Relaxed point defects in VMoC (P3m1)

Each is one defect in a periodic cell, named by the atoms that it adds and removes. Nearby atoms may have rearranged, and its site needn't be the most stable one. Unless it was free, the lattice is the bulk crystal's, which may come from another functional.

One interstitial O atom (C24Mo24OV24), relaxed in PBEsol with the lattice free:
73
Lattice="0 0 9.1314 8.8832 5.1287 0 -8.8832 5.1287 0" pbc="T T T"
O 0.002 1.706 0.643
Mo -4.434 4.267 2.258
Mo -1.48 4.281 2.286
Mo 1.483 4.281 2.286
Mo 4.437 4.267 2.258
Mo -5.911 6.83 2.286
Mo -2.96 6.835 2.259
Mo 0.002 6.842 2.258
Mo 2.963 6.835 2.259
Mo 5.914 6.83 2.286
Mo -1.488 9.393 2.286
Mo 1.491 9.393 2.286
Mo 0.002 1.706 2.498
C -2.969 3.421 3.491
C 2.972 3.421 3.491
C -4.435 5.98 3.481
C -1.481 5.984 3.481
C 1.484 5.984 3.481
C 4.439 5.98 3.481
C -2.962 8.541 3.481
C 0.002 8.533 3.491
C 2.965 8.541 3.481
C 0.002 3.443 3.562
C -7.377 5.966 3.562
C 7.38 5.966 3.562
V -2.966 5.133 4.549
V 2.969 5.133 4.549
V -4.431 7.691 4.549
V -1.482 7.681 4.549
V 1.485 7.681 4.549
V 4.434 7.691 4.549
V -1.512 2.58 4.591
V 1.515 2.58 4.591
V -5.903 5.115 4.551
V 0.002 5.145 4.551
V 5.906 5.115 4.551
V 0.002 10.216 4.591
Mo 0.002 1.706 6.787
Mo -4.454 4.278 6.825
Mo -1.497 4.279 6.828
Mo 1.5 4.279 6.828
Mo 4.457 4.278 6.825
Mo -5.904 6.846 6.828
Mo -2.96 6.835 6.831
Mo 0.002 6.819 6.825
Mo 2.963 6.835 6.831
Mo 5.907 6.846 6.828
Mo -1.478 9.379 6.828
Mo 1.481 9.379 6.828
C -3.01 3.445 8.02
C 0.002 3.444 7.981
C 3.013 3.445 8.02
C -7.377 5.966 7.981
C 7.38 5.966 7.981
C 0.002 8.486 8.02
C -4.438 5.985 8.052
C -1.485 5.979 8.052
C 1.488 5.979 8.052
C 4.441 5.985 8.052
C -2.956 8.54 8.052
C 2.959 8.54 8.052
V -4.443 2.568 9.116
V -1.508 2.578 9.057
V 1.511 2.578 9.057
V 4.446 2.568 9.116
V -5.92 5.125 9.109
V -2.967 5.124 9.116
V 0.002 5.125 9.109
V 2.97 5.124 9.116
V 5.924 5.125 9.109
V -1.475 7.684 9.116
V 1.478 7.684 9.116
V 0.002 10.221 9.057
